Relaxed structures: W5Al2C3

Biaxial strain was applied to W5Al2C3 in the (11-20) plane. Positive strain is tensile. Indices refer to the conventional cell of the ordered crystal (R-3m). The atoms and the rest of the lattice relaxed, so that the only stress is the imposed one.

W5Al2C3 (R-3m), -1.5% biaxial strain in the (11-20) plane, relaxed in r2SCAN (VASP):
{"group": "C2/m", "cell": {"a": 5.158, "b": 3.064, "c": 15.99, "beta": 96.17}, "sites": [["Al", "4i", 0.1027, 0, 0.2911], ["C", "2d", 0, 0.5, 0.5], ["C", "4i", 0.1392, 0.5, 0.9185], ["W", "2a", 0, 0, 0], ["W", "4i", 0.1905, 0, 0.5758], ["W", "4i", 0.2206, 0.5, 0.1547]]}

W5Al2C3 (R-3m), -1.5% biaxial strain in the (11-20) plane, relaxed in PBEsol (Quantum ESPRESSO):
{"group": "C2/m", "cell": {"a": 5.14, "b": 3.053, "c": 15.902, "beta": 96.19}, "sites": [["Al", "4i", 0.1028, 0, 0.2909], ["C", "2d", 0, 0.5, 0.5], ["C", "4i", 0.1389, 0.5, 0.9186], ["W", "2a", 0, 0, 0], ["W", "4i", 0.1903, 0, 0.5757], ["W", "4i", 0.2208, 0.5, 0.1544]]}

W5Al2C3 (R-3m), -3% biaxial strain in the (11-20) plane, relaxed in r2SCAN (VASP):
{"group": "C2/m", "cell": {"a": 5.079, "b": 3.117, "c": 15.746, "beta": 96.17}, "sites": [["Al", "4i", 0.1107, 0, 0.2911], ["C", "2d", 0, 0.5, 0.5], ["C", "4i", 0.1383, 0.5, 0.918], ["W", "2a", 0, 0, 0], ["W", "4i", 0.1889, 0, 0.5762], ["W", "4i", 0.2234, 0.5, 0.1556]]}

W5Al2C3 (R-3m), -3% biaxial strain in the (11-20) plane, relaxed in PBEsol (Quantum ESPRESSO):
{"group": "C2/m", "cell": {"a": 5.062, "b": 3.108, "c": 15.659, "beta": 96.19}, "sites": [["Al", "4i", 0.1114, 0, 0.2909], ["C", "2d", 0, 0.5, 0.5], ["C", "4i", 0.1377, 0.5, 0.9182], ["W", "2a", 0, 0, 0], ["W", "4i", 0.1885, 0, 0.5761], ["W", "4i", 0.2245, 0.5, 0.1552]]}

W5Al2C3 (R-3m), -4.5% biaxial strain in the (11-20) plane, relaxed in r2SCAN (VASP):
{"group": "C2/m", "cell": {"a": 5.001, "b": 3.184, "c": 15.503, "beta": 96.17}, "sites": [["Al", "4i", 0.1223, 0, 0.2911], ["C", "2d", 0, 0.5, 0.5], ["C", "4i", 0.1358, 0.5, 0.9178], ["W", "2a", 0, 0, 0], ["W", "4i", 0.1872, 0, 0.5766], ["W", "4i", 0.2279, 0.5, 0.1563]]}

W5Al2C3 (R-3m), -4.5% biaxial strain in the (11-20) plane, relaxed in PBEsol (Quantum ESPRESSO):
{"group": "C2/m", "cell": {"a": 4.984, "b": 3.172, "c": 15.417, "beta": 96.19}, "sites": [["Al", "4i", 0.1232, 0, 0.291], ["C", "2d", 0, 0.5, 0.5], ["C", "4i", 0.135, 0.5, 0.9179], ["W", "2a", 0, 0, 0], ["W", "4i", 0.1864, 0, 0.5764], ["W", "4i", 0.2293, 0.5, 0.156]]}

W5Al2C3 (R-3m), -4.5% biaxial strain in the (11-20) plane, other dimensions held, relaxed in r2SCAN (VASP):
{"group": "C2/m", "cell": {"a": 5.001, "b": 3.023, "c": 15.503, "beta": 96.17}, "sites": [["Al", "4i", 0.1105, 0, 0.2914], ["C", "2d", 0, 0.5, 0.5], ["C", "4i", 0.1375, 0.5, 0.9169], ["W", "2a", 0, 0, 0], ["W", "4i", 0.1885, 0, 0.5781], ["W", "4i", 0.2249, 0.5, 0.1586]]}

W5Al2C3 (R-3m), -4.5% biaxial strain in the (11-20) plane, other dimensions held, relaxed in PBEsol (Quantum ESPRESSO):
{"group": "C2/m", "cell": {"a": 4.984, "b": 3.013, "c": 15.417, "beta": 96.19}, "sites": [["Al", "4i", 0.1106, 0, 0.2912], ["C", "2d", 0, 0.5, 0.5], ["C", "4i", 0.1371, 0.5, 0.9171], ["W", "2a", 0, 0, 0], ["W", "4i", 0.1884, 0, 0.5779], ["W", "4i", 0.2252, 0.5, 0.1583]]}
